Relaxed surfaces of CaB2C6 (P6/mmm)

Miller indices refer to the conventional cell with roughly a = 5.2 Å, c = 4.5 Å. A slab's termination, or an adsorbate's site, needn't be the most stable one. Unless it was free, the lattice is the bulk crystal's, which may come from another functional.

A (0001) slab (12 B, 36 C and 6 Ca atoms), relaxed in r2SCAN:
54
Lattice="5.1866 0 0 0 8.9835 0 0 0 28.3223" pbc="T T F"
Ca 0 0 7.761
B 2.593 1.505 9.733
B 0 3.002 9.707
C 2.593 3.053 9.668
C 1.345 3.772 9.663
C 3.842 3.772 9.663
C 1.345 5.212 9.663
C 3.842 5.212 9.663
C 2.593 5.931 9.668
B 0 5.981 9.707
B 2.593 7.478 9.733
C 1.267 0.732 9.777
C 3.919 0.732 9.777
C 0 1.467 9.773
C 0 7.517 9.773
C 1.267 8.252 9.777
C 3.919 8.252 9.777
Ca 0 0 11.949
Ca 2.593 4.492 11.902
B 0 2.994 14.149
C 2.593 3.037 14.146
C 1.333 3.764 14.139
C 3.853 3.764 14.139
C 1.333 5.219 14.139
C 3.853 5.219 14.139
C 2.593 5.947 14.146
B 0 5.989 14.149
C 1.26 0.727 14.183
C 3.926 0.727 14.183
C 0 1.455 14.176
B 2.593 1.497 14.173
C 0 7.528 14.176
B 2.593 7.486 14.173
C 1.26 8.256 14.183
C 3.926 8.256 14.183
Ca 0 0 16.42
Ca 2.593 4.492 16.373
C 2.593 3.025 18.549
C 1.326 3.76 18.546
C 3.861 3.76 18.546
C 1.326 5.223 18.546
C 3.861 5.223 18.546
C 2.593 5.958 18.549
B 2.593 1.489 18.615
B 0 2.986 18.589
B 0 5.997 18.589
B 2.593 7.494 18.615
C 1.248 0.72 18.659
C 3.938 0.72 18.659
C 0 1.439 18.654
C 0 7.544 18.654
C 1.248 8.264 18.659
C 3.938 8.264 18.659
Ca 2.593 4.492 20.561

A (0001) slab (6 B, 18 C and 3 Ca atoms), relaxed in r2SCAN with the first 9 atoms held:
27
Lattice="5.1866 0 0 -2.5933 4.4918 0 0 0 26.1052" pbc="T T F"
Ca 0 0 11.944
C 1.261 0.728 14.161
C 3.925 0.728 14.161
C 0 1.456 14.161
B 2.593 1.497 14.161
B 0 2.995 14.161
C 2.593 3.035 14.161
C -1.332 3.764 14.161
C 1.332 3.764 14.161
Ca 0 0 7.588
C 1.26 0.728 9.719
C 3.926 0.728 9.719
C 0 1.455 9.719
B 2.593 1.497 9.694
B 0 2.995 9.694
C 2.593 3.036 9.719
C -1.333 3.764 9.719
C 1.333 3.764 9.719
Ca 0 0 16.399
C 1.247 0.72 18.615
C 3.94 0.72 18.615
C 0 1.44 18.615
B 2.593 1.497 18.603
B 0 2.995 18.603
C 2.593 3.052 18.615
C -1.346 3.772 18.615
C 1.346 3.772 18.615
